Relaxed crystal structures

BiCuSCl2 (Cmcm), relaxed in HSE06:
{"group": "Cmcm", "cell": {"a": 4.033, "b": 13.114, "c": 8.479}, "sites": [["Cu", "4a", 0, 0, 0], ["Bi", "4c", 0, 0.2994, 0.25], ["S", "4c", 0, 0.9335, 0.25], ["Cl", "8f", 0, 0.6505, 0.062]]}

RbCuS (Cmcm), relaxed in HSE06:
{"group": "Cmcm", "cell": {"a": 6.547, "b": 11.727, "c": 5.527}, "sites": [["Rb", "4c", 0, 0.6984, 0.25], ["Cu", "4a", 0, 0, 0], ["S", "4c", 0, 0.141, 0.25]]}

BiCuSCl2 (Cmc21), relaxed in HSE06:
{"group": "Cmc2_1", "cell": {"a": 4.01, "b": 13.233, "c": 8.501}, "sites": [["Cu", "4a", 0, 0.0206, 0.02], ["Bi", "4a", 0, 0.3023, 0.2472], ["S", "4a", 0, 0.9351, 0.2545], ["Cl", "4a", 0, 0.644, 0.0667], ["Cl", "4a", 0, 0.657, 0.4419]]}

KCuS (P21/m), relaxed in HSE06:
{"group": "P2_1/m", "cell": {"a": 6.214, "b": 5.416, "c": 6.454, "beta": 117.08}, "sites": [["K", "2e", 0.7074, 0.25, 0.4078], ["Cu", "2a", 0, 0, 0], ["S", "2e", 0.1529, 0.25, 0.2914]]}

CsCu2SCl (R-3m), relaxed in HSE06:
{"group": "R-3m", "cell": {"a": 5.479, "c": 42.121}, "sites": [["Cs", "6c", 0, 0, 0.0795], ["Cu", "9e", 0.5, 0, 0], ["Cu", "3b", 0, 0, 0.5], ["S", "6c", 0, 0, 0.298], ["Cl", "6c", 0, 0, 0.4499]]}

Cu3TeS3Br (R3m), relaxed in HSE06:
{"group": "R3m", "cell": {"a": 7.46, "c": 10.522}, "sites": [["Cu", "9b", 0.1363, 0.8637, 0], ["Te", "3a", 0, 0, 0.6645], ["S", "9b", 0.162, 0.838, 0.7747], ["Br", "3a", 0, 0, 0.3391]]}

Cu3PoS3Cl (R3m), relaxed in HSE06:
{"group": "R3m", "cell": {"a": 7.503, "c": 10.334}, "sites": [["Cu", "9b", 0.1433, 0.8567, 0], ["Po", "3a", 0, 0, 0.6577], ["S", "9b", 0.1678, 0.8322, 0.7738], ["Cl", "3a", 0, 0, 0.352]]}
